Relaxed point defects in TiHfN2I2 (P2/c)

Each is one defect in a periodic cell, named by the atoms that it adds and removes. Nearby atoms may have rearranged, and its site needn't be the most stable one. Unless it was free, the lattice is the bulk crystal's, which may come from another functional.

One N vacancy (Hf8I16N15Ti8, charge +1), loosely relaxed in r2SCAN+rVV10:
47
Lattice="1.1282 0 -10.7234 -10.7992 0 -0.0383 -4.8355 9.2451 -5.3808" pbc="T T T"
Hf -12.012 8.325 -14.857
Hf -6.552 8.404 -14.764
I -10.435 6.269 -13.606
N -13.418 9.013 -13.487
N -8.175 9.052 -13.449
I -5.588 6.246 -13.112
Ti -4.157 8.529 -12.09
Ti -9.479 8.454 -12.005
I -10.697 3.014 -11.019
I -2.697 6.236 -11.011
N -8.374 0.218 -10.792
N -10.982 9.007 -10.831
N -5.556 8.983 -10.752
N -2.966 0.298 -10.739
I -8.611 6.193 -10.53
I -5.922 2.994 -10.383
Ti -4.319 0.773 -9.484
Ti -9.818 0.73 -9.448
Hf -12.493 8.396 -9.446
Hf -7.093 8.374 -9.397
I -2.883 3.042 -8.4
I -5.587 6.212 -8.219
N -14.045 8.979 -8.118
N -8.638 8.985 -8.072
N -0.462 0.247 -8.044
I -8.982 3.019 -7.88
I -11.534 6.254 -7.769
Ti -4.701 8.51 -6.76
Hf -7.462 0.857 -6.714
Hf -2.009 0.871 -6.708
Ti -10.115 8.524 -6.737
I -5.841 2.992 -5.687
I -8.665 6.245 -5.644
N -3.494 0.212 -5.361
N -8.917 0.303 -5.408
N -6.167 8.99 -5.383
N -11.546 9.012 -5.343
I -3.792 6.178 -5.186
I -11.838 3.007 -5.098
Ti -10.362 0.723 -4.068
Ti -4.955 0.721 -4.02
I -8.89 3.011 -3.034
N -6.419 0.245 -2.709
N -1.022 0.253 -2.683
I -4.124 3.005 -2.523
Hf -7.969 0.852 -1.371
Hf -2.543 0.861 -1.363

One I vacancy (Hf8I15N16Ti8, charge +1), loosely relaxed in r2SCAN+rVV10:
47
Lattice="1.1282 0 -10.7234 -10.7992 0 -0.0383 -4.8355 9.2451 -5.3808" pbc="T T T"
Hf -11.971 8.41 -14.775
Hf -6.598 8.359 -14.777
N -13.466 9.149 -13.46
I -10.685 6.217 -13.431
N -8.088 8.963 -13.434
I -5.355 6.226 -13.343
Ti -9.487 8.501 -12.09
Ti -4.102 8.57 -12.114
N -8.391 0.203 -10.795
I -8.366 6.241 -10.763
I -2.897 6.254 -10.838
N -5.552 9.011 -10.766
N -2.977 0.278 -10.737
N -10.962 8.966 -10.745
I -10.694 2.989 -10.517
I -6.051 2.99 -10.326
Ti -9.903 0.595 -9.547
Ti -4.433 0.724 -9.367
Hf -12.498 8.388 -9.407
Hf -7.076 8.426 -9.428
I -3.146 3.014 -8.225
N -0.482 0.236 -8.085
I -5.813 6.244 -8.09
N -14.044 8.972 -8.109
N -8.634 8.989 -8.078
N -5.838 0.23 -8.038
I -11.313 6.218 -8.012
Ti -4.68 8.494 -6.802
Hf -7.303 0.808 -6.653
Hf -1.981 0.853 -6.737
Ti -10.121 8.536 -6.696
I -6.288 3.158 -5.608
I -11.471 3.038 -5.46
I -8.895 6.214 -5.491
N -8.899 0.282 -5.381
N -3.514 0.291 -5.377
I -3.546 6.21 -5.377
N -6.182 8.911 -5.419
N -11.557 8.989 -5.386
Ti -10.347 0.743 -4.095
Ti -4.937 0.699 -3.99
I -9.095 3.03 -2.815
N -6.422 0.282 -2.683
N -1.019 0.299 -2.69
I -3.874 3.037 -2.704
Hf -7.985 0.846 -1.36
Hf -2.565 0.844 -1.355

One Hf vacancy (Hf7I16N16Ti8, charge -4), relaxed in r2SCAN+rVV10:
47
Lattice="1.1282 0 -10.7234 -10.7992 0 -0.0383 -4.8355 9.2451 -5.3808" pbc="T T T"
Hf -6.518 8.443 -14.771
Hf -11.926 8.485 -14.697
I -5.216 6.199 -13.552
N -13.636 8.759 -13.597
N -8.031 8.991 -13.44
I -10.87 6.24 -13.256
Ti -9.597 8.576 -12.119
Ti -4.058 8.575 -12.073
I -5.326 3.038 -10.954
I -8.154 6.23 -10.913
N -8.353 0.279 -10.78
N -5.619 8.992 -10.753
N -2.943 0.273 -10.743
I -3.088 6.242 -10.663
N -10.808 8.747 -10.629
I -11.327 3.076 -10.507
Hf -12.526 8.48 -9.53
Ti -4.403 0.707 -9.372
Hf -7.134 8.447 -9.42
Ti -9.748 0.674 -9.346
I -8.379 2.867 -8.393
I -11.16 6.257 -8.157
N -5.758 0.223 -8.094
N -0.474 0.32 -8.055
N -14.039 9.008 -8.104
N -8.638 8.983 -8.053
I -3.517 3.042 -7.851
I -6.04 6.241 -7.863
Ti -10.095 8.577 -6.775
Hf -1.991 0.853 -6.719
Ti -4.692 8.584 -6.698
I -11.275 3.035 -5.625
I -3.332 6.284 -5.552
N -9.017 0.222 -5.379
N -3.506 0.324 -5.374
N -11.541 9.018 -5.407
N -6.143 8.986 -5.413
I -9.063 6.25 -5.31
I -6.415 2.844 -5.099
Ti -10.378 0.704 -4.096
Ti -5.027 0.67 -4.127
I -3.473 3.07 -2.972
N -6.434 0.272 -2.691
N -1.037 0.277 -2.688
I -9.461 3.035 -2.53
Hf -7.954 0.839 -1.374
Hf -2.559 0.862 -1.35

One Hf vacancy (Hf7I16N16Ti8, charge -3, atomic moments summing to 0.7 μB), loosely relaxed in r2SCAN+rVV10:
47
Lattice="1.1282 0 -10.7234 -10.7992 0 -0.0383 -4.8355 9.2451 -5.3808" pbc="T T T"
Hf -6.531 8.432 -14.773
Hf -11.925 8.473 -14.704
I -5.221 6.183 -13.584
N -13.634 8.747 -13.596
N -8.045 8.984 -13.442
I -10.882 6.242 -13.246
Ti -9.601 8.574 -12.147
Ti -4.053 8.574 -12.041
I -8.135 6.216 -10.936
N -8.352 0.301 -10.768
N -5.603 8.984 -10.752
N -2.948 0.291 -10.747
I -5.567 3.036 -10.744
I -11.034 3.123 -10.708
I -3.119 6.242 -10.652
N -10.814 8.75 -10.638
Hf -12.526 8.468 -9.526
Ti -4.41 0.714 -9.379
Hf -7.119 8.438 -9.42
Ti -9.762 0.628 -9.336
I -11.151 6.248 -8.18
N -5.772 0.239 -8.098
N -0.482 0.311 -8.056
I -8.57 2.886 -8.125
N -14.041 8.994 -8.1
N -8.63 8.98 -8.059
I -3.283 3.047 -8.031
I -6.036 6.238 -7.849
Ti -10.103 8.58 -6.768
Hf -1.989 0.841 -6.72
Ti -4.678 8.585 -6.702
I -3.311 6.275 -5.568
N -9.001 0.238 -5.379
N -3.498 0.319 -5.373
I -11.509 3.043 -5.422
N -11.538 9.003 -5.415
N -6.148 8.981 -5.408
I -6.209 2.878 -5.345
I -9.118 6.253 -5.306
Ti -5.011 0.629 -4.137
Ti -10.371 0.711 -4.087
N -6.433 0.292 -2.706
N -1.03 0.292 -2.687
I -9.221 3.04 -2.727
I -3.75 3.121 -2.749
Hf -7.951 0.834 -1.377
Hf -2.557 0.841 -1.35

One Ti vacancy (Hf8I16N16Ti7, charge -4), relaxed in r2SCAN+rVV10:
47
Lattice="1.1282 0 -10.7234 -10.7992 0 -0.0383 -4.8355 9.2451 -5.3808" pbc="T T T"
Hf -12.05 8.439 -14.811
Hf -6.446 8.444 -14.765
I -10.527 6.253 -13.589
N -8.087 8.993 -13.449
N -13.34 8.783 -13.282
I -5.504 6.195 -13.237
Ti -4.103 8.562 -12.18
Ti -9.548 8.578 -12.134
I -5.313 3.013 -10.959
I -2.767 6.213 -10.887
N -10.971 9.007 -10.789
N -2.967 0.288 -10.73
N -5.577 8.993 -10.701
I -8.568 6.244 -10.631
I -11.34 3.059 -10.53
Hf -12.537 8.444 -9.482
Ti -4.408 0.695 -9.412
Hf -7.081 8.445 -9.382
I -8.243 3.099 -8.297
I -5.696 6.225 -8.231
N -14.041 8.994 -8.164
N -5.848 0.295 -8.084
N -8.648 9.004 -8.068
N -0.512 0.169 -7.959
I -11.496 6.249 -7.869
I -3.5 3.032 -7.83
Hf -7.429 0.859 -6.79
Hf -1.97 0.822 -6.7
Ti -10.061 8.57 -6.719
Ti -4.719 8.552 -6.635
I -11.275 3.039 -5.623
I -8.755 6.247 -5.594
N -6.279 8.766 -5.582
N -8.921 0.344 -5.396
N -3.527 0.253 -5.375
N -11.523 9 -5.402
I -3.741 6.191 -5.235
I -6.43 3.022 -5.011
Ti -10.368 0.715 -4.066
Ti -4.98 0.698 -4.043
I -3.523 3.028 -3.049
N -6.417 0.246 -2.724
N -1.029 0.344 -2.704
I -9.468 3.048 -2.48
Hf -7.975 0.816 -1.397
Hf -2.509 0.853 -1.31
N -9.427 0.156 -0.147

One Ti vacancy (Hf8I16N16Ti7, charge -3, atomic moments summing to 0.7 μB), loosely relaxed in r2SCAN+rVV10:
47
Lattice="1.1282 0 -10.7234 -10.7992 0 -0.0383 -4.8355 9.2451 -5.3808" pbc="T T T"
Hf -12.047 8.432 -14.807
Hf -6.447 8.442 -14.769
I -10.513 6.264 -13.593
N -8.084 8.987 -13.448
N -13.335 8.766 -13.275
I -5.483 6.201 -13.215
Ti -9.534 8.58 -12.154
Ti -4.131 8.555 -12.189
I -2.74 6.191 -10.877
I -5.533 3.018 -10.758
N -10.971 8.991 -10.777
N -2.967 0.309 -10.734
I -11.067 3.08 -10.705
N -5.571 8.979 -10.717
I -8.562 6.245 -10.641
Hf -12.54 8.429 -9.465
Ti -4.408 0.702 -9.415
Hf -7.077 8.432 -9.4
I -5.71 6.223 -8.238
N -5.845 0.311 -8.078
I -8.55 3.099 -8.135
N -14.047 8.982 -8.15
N -8.648 8.988 -8.08
N -0.502 0.185 -7.972
I -3.284 3.026 -8.04
I -11.491 6.263 -7.842
Hf -7.435 0.811 -6.769
Hf -1.972 0.826 -6.703
Ti -10.077 8.577 -6.708
Ti -4.698 8.541 -6.627
I -8.762 6.255 -5.583
N -6.278 8.767 -5.587
N -8.921 0.334 -5.383
N -3.524 0.274 -5.374
I -11.487 3.04 -5.427
N -11.522 8.995 -5.402
I -6.193 3.083 -5.285
I -3.739 6.192 -5.236
Ti -10.367 0.707 -4.065
Ti -4.979 0.666 -4.046
I -3.763 3.087 -2.782
N -6.421 0.27 -2.724
N -1.031 0.337 -2.72
I -9.268 3.043 -2.685
Hf -7.977 0.82 -1.392
Hf -2.506 0.813 -1.334
N -9.433 0.165 -0.133

One interstitial N atom (Hf8I16N17Ti8, charge +1), loosely relaxed in r2SCAN+rVV10:
49
Lattice="1.1282 0 -10.7234 -10.7992 0 -0.0383 -4.8355 9.2451 -5.3808" pbc="T T T"
Hf -11.899 8.339 -14.805
Hf -6.525 8.357 -14.794
I -10.394 6.197 -13.638
N -13.405 9.024 -13.468
N -8.049 8.969 -13.461
I -5.554 6.202 -13.138
Ti -9.481 8.513 -12.147
Ti -4.106 8.528 -12.087
I -10.905 3.332 -10.958
I -2.696 6.25 -11.032
N -2.946 0.231 -10.761
N -10.956 8.999 -10.787
N -5.536 8.984 -10.766
I -8.57 6.237 -10.604
I -5.853 2.976 -10.447
N -9.622 2.464 -9.613
Ti -9.772 0.562 -9.458
Hf -12.499 8.405 -9.459
Ti -4.377 0.701 -9.431
Hf -7.069 8.392 -9.431
I -2.975 2.989 -8.347
I -5.572 6.221 -8.261
N -5.817 0.231 -8.076
N -0.437 0.185 -8.061
N -14.035 8.988 -8.139
N -8.618 8.983 -8.103
I -8.87 3.425 -7.955
I -11.572 6.257 -7.785
Ti -10.092 8.518 -6.759
Ti -4.667 8.483 -6.772
Hf -7.325 0.85 -6.739
Hf -1.96 0.837 -6.735
I -8.661 6.196 -5.701
I -5.984 3.052 -5.554
N -8.893 0.297 -5.424
N -3.495 0.252 -5.4
N -11.508 8.972 -5.416
N -6.149 8.995 -5.437
I -11.746 3.014 -5.2
I -3.796 6.188 -5.162
Ti -10.345 0.731 -4.082
Ti -4.953 0.7 -4.065
I -8.999 3.008 -2.918
N -6.4 0.255 -2.723
N -1.011 0.275 -2.711
I -3.941 3.063 -2.535
Hf -7.952 0.827 -1.377
Hf -2.561 0.829 -1.393
N -9.44 0.102 -0.097

One interstitial N atom (Hf8I16N17Ti8, charge +3), loosely relaxed in r2SCAN+rVV10:
49
Lattice="1.1282 0 -10.7234 -10.7992 0 -0.0383 -4.8355 9.2451 -5.3808" pbc="T T T"
Hf -12.102 8.245 -14.948
Hf -6.517 8.299 -14.765
I -5.064 6.159 -13.581
N -13.413 8.974 -13.448
N -8.219 8.979 -13.449
I -10.916 6.356 -13.201
Ti -4.202 8.424 -12.067
Ti -9.359 8.406 -11.892
I -8.105 6.142 -11.007
I -10.812 2.967 -10.851
N -10.997 8.993 -10.851
N -8.407 0.216 -10.791
N -2.908 0.21 -10.784
I -5.567 3.05 -10.79
N -5.596 8.91 -10.756
I -3.167 6.17 -10.604
Ti -4.222 0.721 -9.629
Ti -9.824 0.699 -9.427
Hf -12.523 8.305 -9.419
Hf -7.085 8.297 -9.384
N -6.176 1.38 -8.438
I -2.966 3.033 -8.313
I -11.029 6.17 -8.266
N -14.04 8.911 -8.088
N -8.655 8.914 -8.066
N -0.482 0.183 -8.036
I -8.841 3.042 -7.957
I -6.12 6.129 -7.801
N -5.386 1.468 -7.591
Ti -10.075 8.422 -6.829
Hf -1.981 0.832 -6.718
Ti -4.702 8.432 -6.74
Hf -7.637 0.876 -6.576
I -3.296 6.103 -5.677
N -6.152 8.913 -5.364
N -9 0.201 -5.338
N -3.495 0.205 -5.32
N -11.567 8.977 -5.292
I -11.713 2.959 -5.228
I -6.201 3.033 -5.235
I -9.186 6.184 -5.225
Ti -10.402 0.68 -4.013
Ti -4.996 0.715 -4.007
I -9.161 2.96 -2.83
N -6.429 0.187 -2.698
N -1.025 0.167 -2.676
I -3.836 2.968 -2.681
Hf -7.966 0.821 -1.374
Hf -2.51 0.816 -1.358

One interstitial N atom (Hf8I16N17Ti8, charge -1), loosely relaxed in r2SCAN+rVV10:
49
Lattice="1.1282 0 -10.7234 -10.7992 0 -0.0383 -4.8355 9.2451 -5.3808" pbc="T T T"
Hf -11.965 8.383 -14.759
Hf -6.606 8.389 -14.731
N -8.616 8.098 -13.916
I -5.161 6.23 -13.528
N -13.508 8.99 -13.434
I -11.111 6.199 -13.111
Ti -9.524 8.566 -12.132
Ti -4.146 8.552 -12.06
I -8.199 6.26 -10.98
I -10.756 2.996 -10.917
N -2.993 0.261 -10.757
N -8.396 0.242 -10.733
N -10.994 8.995 -10.749
N -5.581 9.05 -10.715
I -3.251 6.263 -10.573
I -5.872 3.013 -10.504
Ti -4.447 0.643 -9.4
Ti -9.835 0.695 -9.4
Hf -12.522 8.408 -9.427
Hf -7.13 8.424 -9.402
I -3.007 3.095 -8.315
I -11.15 6.204 -8.244
N -5.932 0.315 -8.059
N -14.068 8.982 -8.079
N -8.657 8.975 -8.076
N -3.196 0.025 -7.97
N -0.478 0.273 -8.009
I -8.896 3.022 -7.906
I -6.006 6.23 -7.914
Hf -7.408 0.866 -6.704
Ti -10.123 8.506 -6.727
Ti -4.721 8.522 -6.698
Hf -1.932 0.979 -6.611
I -3.368 6.218 -5.588
I -5.925 3.037 -5.528
I -8.948 6.166 -5.523
N -8.945 0.276 -5.374
N -11.606 8.898 -5.45
N -6.179 8.951 -5.364
N -3.515 0.31 -5.342
I -11.787 3.124 -5.063
Ti -10.376 0.734 -4.01
Ti -4.982 0.715 -4.03
I -8.956 3.019 -2.964
N -6.448 0.264 -2.7
N -1.037 0.27 -2.662
I -4.057 3.016 -2.493
Hf -7.971 0.82 -1.349
Hf -2.583 0.83 -1.325

One interstitial N atom (Hf8I16N17Ti8, charge +2, atomic moments summing to 0.7 μB), loosely relaxed in r2SCAN+rVV10:
49
Lattice="1.1282 0 -10.7234 -10.7992 0 -0.0383 -4.8355 9.2451 -5.3808" pbc="T T T"
Hf -11.989 8.372 -14.871
Hf -6.464 8.297 -14.756
I -5.019 6.15 -13.609
N -8.08 8.977 -13.454
N -13.429 8.986 -13.41
I -10.955 6.313 -13.177
Ti -4.139 8.444 -12.078
Ti -9.432 8.512 -11.976
I -8.117 6.217 -11.055
I -10.652 2.99 -10.953
N -8.363 0.227 -10.772
N -2.876 0.189 -10.751
N -10.998 9.009 -10.785
N -5.581 8.943 -10.738
I -3.197 6.174 -10.555
I -5.86 3.068 -10.434
Ti -4.16 0.727 -9.533
Ti -9.799 0.72 -9.411
Hf -12.51 8.326 -9.424
Hf -7.103 8.33 -9.384
N -6.542 1.258 -8.623
I -2.911 3.016 -8.368
I -11.001 6.194 -8.268
N -14.028 8.953 -8.079
N -8.639 8.978 -8.071
N -0.439 0.189 -8.027
N -5.756 0.502 -8.038
I -9.062 3.056 -7.759
I -6.143 6.166 -7.766
Ti -10.099 8.46 -6.773
Hf -1.954 0.827 -6.713
Ti -4.664 8.465 -6.724
Hf -7.561 0.945 -6.573
I -3.243 6.193 -5.682
I -5.85 3.033 -5.528
N -3.51 0.211 -5.358
N -11.49 9.015 -5.381
N -6.112 8.966 -5.351
N -8.97 0.207 -5.35
I -9.198 6.201 -5.195
I -11.866 2.957 -5.052
Ti -10.407 0.686 -4.035
Ti -4.987 0.725 -4
I -8.907 2.993 -2.994
N -6.424 0.205 -2.709
N -1.013 0.181 -2.67
I -4.078 2.973 -2.426
Hf -7.947 0.842 -1.395
Hf -2.506 0.835 -1.347

One interstitial I atom (Hf8I17N16Ti8, charge +1), loosely relaxed in r2SCAN+rVV10:
49
Lattice="1.1282 0 -10.7234 -10.7992 0 -0.0383 -4.8355 9.2451 -5.3808" pbc="T T T"
Hf -6.604 8.268 -14.675
Hf -11.981 8.366 -14.675
I -4.579 6.022 -14.203
N -8.154 8.929 -13.351
I -10.732 6.177 -13.285
N -13.507 8.95 -13.342
I -6.594 6.004 -12.319
Ti -9.623 8.489 -12.02
Ti -4.119 8.516 -11.915
I -10.793 2.939 -10.832
I -3.083 6.2 -10.751
N -11.046 8.944 -10.671
N -8.423 0.199 -10.648
N -3.008 0.153 -10.623
N -5.615 8.947 -10.609
I -5.912 2.925 -10.325
I -8.784 6.123 -10.29
Ti -9.88 0.635 -9.32
Ti -4.428 0.658 -9.301
Hf -7.163 8.346 -9.275
Hf -12.569 8.368 -9.339
I -2.989 2.929 -8.263
N -5.907 0.221 -7.96
N -14.103 8.925 -7.994
N -8.699 8.92 -7.97
N -0.519 0.077 -7.928
I -11.409 6.175 -7.95
I -5.908 6.169 -7.908
I -8.996 2.967 -7.777
Hf -7.437 0.838 -6.638
Hf -2.042 0.754 -6.615
Ti -10.165 8.46 -6.632
Ti -4.737 8.489 -6.641
I -5.857 2.95 -5.523
I -3.303 6.179 -5.53
N -3.571 0.145 -5.28
N -8.978 0.249 -5.3
I -9.031 6.127 -5.344
N -11.592 8.921 -5.312
N -6.205 8.92 -5.276
I -11.892 2.944 -5.035
Ti -10.459 0.678 -3.943
Ti -5.018 0.652 -3.935
I -9.018 2.914 -2.929
N -6.48 0.209 -2.609
N -1.085 0.216 -2.567
I -4.113 2.929 -2.408
Hf -8.011 0.792 -1.263
Hf -2.618 0.78 -1.22

One interstitial I atom (Hf8I17N16Ti8, charge -1), relaxed in r2SCAN+rVV10:
49
Lattice="1.1282 0 -10.7234 -10.7992 0 -0.0383 -4.8355 9.2451 -5.3808" pbc="T T T"
Hf -11.959 8.372 -14.834
Hf -6.545 8.367 -14.794
I -4.945 6.246 -13.718
N -13.458 9.023 -13.498
N -8.07 8.922 -13.434
N -10.654 9.213 -13.399
I -11.01 6.131 -13.17
Ti -9.531 8.387 -12.094
Ti -4.106 8.524 -12.072
I -5.119 3.212 -11.757
I -8.044 6.12 -11.016
N -8.372 0.267 -10.793
I -10.892 2.996 -10.822
N -5.568 8.908 -10.767
N -10.964 8.958 -10.773
N -2.955 0.238 -10.745
I -3.22 6.232 -10.561
Ti -9.825 0.717 -9.41
Ti -4.428 0.696 -9.355
Hf -7.097 8.34 -9.415
Hf -12.51 8.407 -9.445
I -6.425 2.654 -8.889
I -2.96 2.984 -8.287
I -11.032 6.226 -8.286
N -0.47 0.203 -8.06
N -8.642 8.907 -8.07
N -14.027 9.008 -8.108
I -9.376 2.988 -7.659
I -6.126 6.217 -7.717
Hf -7.355 0.862 -6.787
Hf -2.001 0.767 -6.727
Ti -10.091 8.53 -6.75
Ti -4.667 8.537 -6.723
I -3.206 6.217 -5.712
N -3.506 0.193 -5.36
N -8.917 0.256 -5.426
N -6.136 8.969 -5.396
N -11.556 9.056 -5.397
I -11.74 2.937 -5.25
I -9.22 6.201 -5.197
I -6.272 2.989 -5.146
Ti -10.383 0.687 -4.056
Ti -4.944 0.656 -4.072
I -3.514 2.909 -3
I -9.372 2.995 -2.754
N -6.421 0.221 -2.707
N -1.022 0.219 -2.707
Hf -2.553 0.8 -1.356
Hf -7.916 0.91 -1.381

One interstitial Hf atom (Hf9I16N16Ti8, charge +4), loosely relaxed in r2SCAN+rVV10:
49
Lattice="1.1282 0 -10.7234 -10.7992 0 -0.0383 -4.8355 9.2451 -5.3808" pbc="T T T"
Hf -6.548 8.321 -14.801
Hf -11.913 8.535 -14.795
I -10.542 6.276 -13.609
N -8.1 8.922 -13.476
N -13.515 9.002 -13.464
I -5.519 6.205 -13.194
Ti -9.607 8.466 -12.176
Ti -4.124 8.446 -12.067
I -2.758 6.185 -11.02
I -11.16 3.17 -10.759
N -11.015 8.892 -10.801
N -2.957 0.217 -10.746
I -5.541 3.211 -10.671
N -5.581 8.903 -10.725
N -8.268 0.979 -10.635
Hf -8.349 2.979 -10.622
I -8.589 6.006 -10.528
Ti -4.312 0.692 -9.375
Hf -12.528 8.296 -9.443
Hf -7.12 8.257 -9.396
Ti -9.938 0.652 -9.289
I -5.597 6.193 -8.15
N -5.859 0.312 -8.052
I -3.173 2.96 -8.134
N -8.637 8.893 -8.076
N -0.514 0.225 -8.009
N -14.023 8.984 -8.027
I -8.887 3.124 -7.863
I -11.548 6.175 -7.79
Ti -10.081 8.435 -6.754
Ti -4.754 8.529 -6.84
Hf -7.383 0.825 -6.668
Hf -2.05 0.775 -6.679
I -8.707 6.185 -5.641
N -3.54 0.062 -5.391
N -8.946 0.22 -5.372
I -6.092 2.979 -5.394
N -11.547 9.023 -5.447
N -6.092 9.014 -5.361
I -11.65 2.925 -5.226
I -3.699 6.408 -5.224
Ti -4.967 0.635 -4.077
Ti -10.435 0.658 -4.149
N -6.383 0.184 -2.773
I -9.115 3.166 -2.757
N -1.062 0.196 -2.705
I -3.902 2.948 -2.721
Hf -7.832 0.819 -1.48
Hf -2.613 0.803 -1.392

One interstitial Ti atom (Hf8I16N16Ti9, charge +4), loosely relaxed in r2SCAN+rVV10:
49
Lattice="1.1282 0 -10.7234 -10.7992 0 -0.0383 -4.8355 9.2451 -5.3808" pbc="T T T"
Hf -6.553 8.321 -14.803
Hf -11.896 8.499 -14.769
I -10.538 6.262 -13.621
N -8.096 8.923 -13.472
N -13.513 9.018 -13.474
I -5.508 6.201 -13.192
Ti -4.119 8.45 -12.073
Ti -9.59 8.455 -12.137
I -2.747 6.182 -11.029
N -11.01 8.899 -10.788
N -2.959 0.221 -10.747
I -11.087 3.124 -10.692
I -5.61 3.196 -10.696
N -5.587 8.913 -10.739
N -8.256 1.023 -10.617
Ti -8.334 2.843 -10.617
I -8.605 6.052 -10.579
Ti -4.324 0.69 -9.358
Hf -12.528 8.3 -9.438
Hf -7.143 8.265 -9.419
Ti -9.955 0.664 -9.299
I -5.602 6.179 -8.188
I -3.22 2.97 -8.119
N -8.646 8.905 -8.08
N -0.514 0.239 -8.021
N -5.856 0.298 -8.042
I -8.705 3.185 -7.954
N -14.033 8.98 -8.017
I -11.53 6.177 -7.792
Ti -4.778 8.479 -6.881
Hf -7.38 0.827 -6.668
Hf -2.047 0.791 -6.689
Ti -10.074 8.446 -6.746
I -8.708 6.181 -5.652
N -3.544 0.107 -5.395
N -8.947 0.214 -5.372
N -11.564 9.02 -5.44
N -6.078 9.001 -5.369
I -11.551 2.948 -5.328
I -6.178 2.988 -5.302
I -3.713 6.395 -5.236
Ti -10.438 0.663 -4.155
Ti -4.972 0.657 -4.064
N -6.388 0.204 -2.767
N -1.071 0.186 -2.719
I -3.808 2.969 -2.743
I -9.241 3.157 -2.666
Hf -7.827 0.825 -1.479
Hf -2.602 0.804 -1.391

One interstitial Ti atom (Hf8I16N16Ti9, charge +3, atomic moments summing to 0.9 μB), loosely relaxed in r2SCAN+rVV10:
49
Lattice="1.1282 0 -10.7234 -10.7992 0 -0.0383 -4.8355 9.2451 -5.3808" pbc="T T T"
Hf -6.562 8.344 -14.79
Hf -11.952 8.536 -14.8
I -10.569 6.283 -13.619
N -8.111 8.938 -13.475
N -13.513 9.055 -13.45
I -5.521 6.206 -13.196
Ti -9.599 8.466 -12.159
Ti -4.134 8.467 -12.127
I -2.748 6.171 -11.023
I -5.568 3.138 -10.832
N -11.003 8.907 -10.788
N -2.962 0.252 -10.744
N -8.294 0.818 -10.689
N -5.587 8.926 -10.739
Ti -8.439 2.793 -10.613
I -8.595 6.053 -10.59
I -11.2 3.084 -10.442
Ti -9.937 0.697 -9.384
Ti -4.359 0.701 -9.38
Hf -12.524 8.292 -9.441
Hf -7.119 8.277 -9.416
I -5.593 6.218 -8.174
N -5.873 0.302 -8.051
N -8.621 8.905 -8.068
N -14.012 8.989 -8.058
N -0.52 0.21 -8.025
I -3.417 2.973 -7.97
I -8.352 3.289 -7.982
I -11.531 6.172 -7.795
Ti -4.729 8.559 -6.847
Hf -7.395 0.831 -6.666
Hf -2.042 0.788 -6.7
Ti -10.067 8.449 -6.742
I -8.719 6.199 -5.619
I -11.361 2.946 -5.53
N -3.54 0.097 -5.393
N -8.937 0.198 -5.376
N -11.549 9.003 -5.437
N -6.11 9.007 -5.38
I -3.731 6.397 -5.228
I -6.33 2.953 -5.051
Ti -10.412 0.66 -4.178
Ti -4.966 0.631 -4.065
I -3.583 2.983 -2.872
N -6.37 0.161 -2.752
N -1.047 0.205 -2.71
I -9.445 3.136 -2.608
Hf -7.832 0.822 -1.464
Hf -2.592 0.81 -1.393

N in place of one I atom (Hf8I15N17Ti8, charge -2), loosely relaxed in r2SCAN+rVV10:
48
Lattice="1.1282 0 -10.7234 -10.7992 0 -0.0383 -4.8355 9.2451 -5.3808" pbc="T T T"
Hf -11.922 8.339 -14.811
Hf -6.49 8.459 -14.788
I -10.658 6.193 -13.413
I -5.385 6.206 -13.377
N -13.459 8.666 -13.421
N -8.067 9.016 -13.449
Ti -4.128 8.485 -12.085
Ti -9.576 8.589 -12.089
I -8.371 6.277 -10.766
N -8.338 0.23 -10.738
N -2.966 0.341 -10.736
I -2.939 6.215 -10.736
N -10.936 8.983 -10.749
N -5.592 8.978 -10.725
I -5.76 3.029 -10.563
I -10.927 3.056 -10.617
Hf -12.517 8.475 -9.482
Ti -4.403 0.719 -9.388
Hf -7.12 8.472 -9.398
Ti -9.561 0.871 -9.168
N -8.625 2.06 -8.221
N -5.876 0.263 -8.084
I -3.226 3.039 -8.102
I -11.271 6.292 -8.06
N -14.045 9.016 -8.117
N -8.649 9.054 -8.075
N -0.427 0.255 -8.013
I -5.887 6.268 -8.037
Hf -7.58 0.959 -6.956
Ti -10.083 8.601 -6.753
Hf -1.968 0.847 -6.715
Ti -4.742 8.574 -6.656
I -11.424 3.043 -5.491
I -3.525 6.186 -5.459
I -8.881 6.286 -5.475
N -6.2 8.939 -5.48
N -8.945 0.296 -5.433
N -3.523 0.337 -5.38
I -6.256 3.063 -5.435
N -11.524 8.976 -5.418
Ti -10.373 0.724 -4.061
Ti -4.999 0.747 -4.075
I -3.809 3.11 -2.763
N -6.433 0.331 -2.712
N -1.03 0.356 -2.698
I -9.193 3.045 -2.743
Hf -7.978 0.84 -1.36
Hf -2.54 0.903 -1.338

N in place of one Hf atom (Hf7I16N17Ti8, charge +1), loosely relaxed in r2SCAN+rVV10:
48
Lattice="1.1282 0 -10.7234 -10.7992 0 -0.0383 -4.8355 9.2451 -5.3808" pbc="T T T"
Hf -6.587 8.379 -14.836
Hf -11.817 8.489 -14.758
I -10.445 6.271 -13.573
N -8.019 9.008 -13.473
N -13.498 8.996 -13.294
I -5.687 6.138 -13.147
Ti -9.586 8.571 -12.175
Ti -4.38 8.292 -12.135
I -2.72 6.27 -11.013
N -8.352 0.27 -10.752
N -2.946 0.29 -10.762
I -5.439 3.053 -10.842
N -5.499 8.967 -10.742
N -10.795 8.801 -10.649
I -10.977 3.041 -10.435
I -8.501 6.098 -10.449
Ti -9.857 0.726 -9.517
Hf -12.399 8.428 -9.465
Ti -4.385 0.776 -9.376
Hf -7.139 8.39 -9.437
I -5.533 6.304 -8.189
N -14.033 9.097 -8.213
N -0.427 0.147 -8.09
N -5.752 0.263 -8.096
N -8.603 9.001 -8.072
I -8.267 2.774 -8.014
I -3.364 3.057 -7.904
I -11.569 6.271 -7.842
N -8.441 0.553 -6.893
Ti -10.08 8.563 -6.76
Hf -2.008 0.855 -6.746
Ti -4.669 8.56 -6.717
N -8.797 0.306 -5.719
I -8.675 6.224 -5.718
I -11.294 3.008 -5.586
N -3.437 0.292 -5.388
N -11.535 9.024 -5.42
N -6.131 9.025 -5.448
I -6.309 2.936 -5.13
I -3.802 6.325 -5.067
Ti -4.981 0.686 -4.135
Ti -10.468 0.814 -3.949
I -3.572 3.175 -2.779
N -6.408 0.285 -2.696
N -1.024 0.366 -2.711
I -9.418 3.069 -2.566
Hf -7.937 0.895 -1.395
Hf -2.602 0.907 -1.388
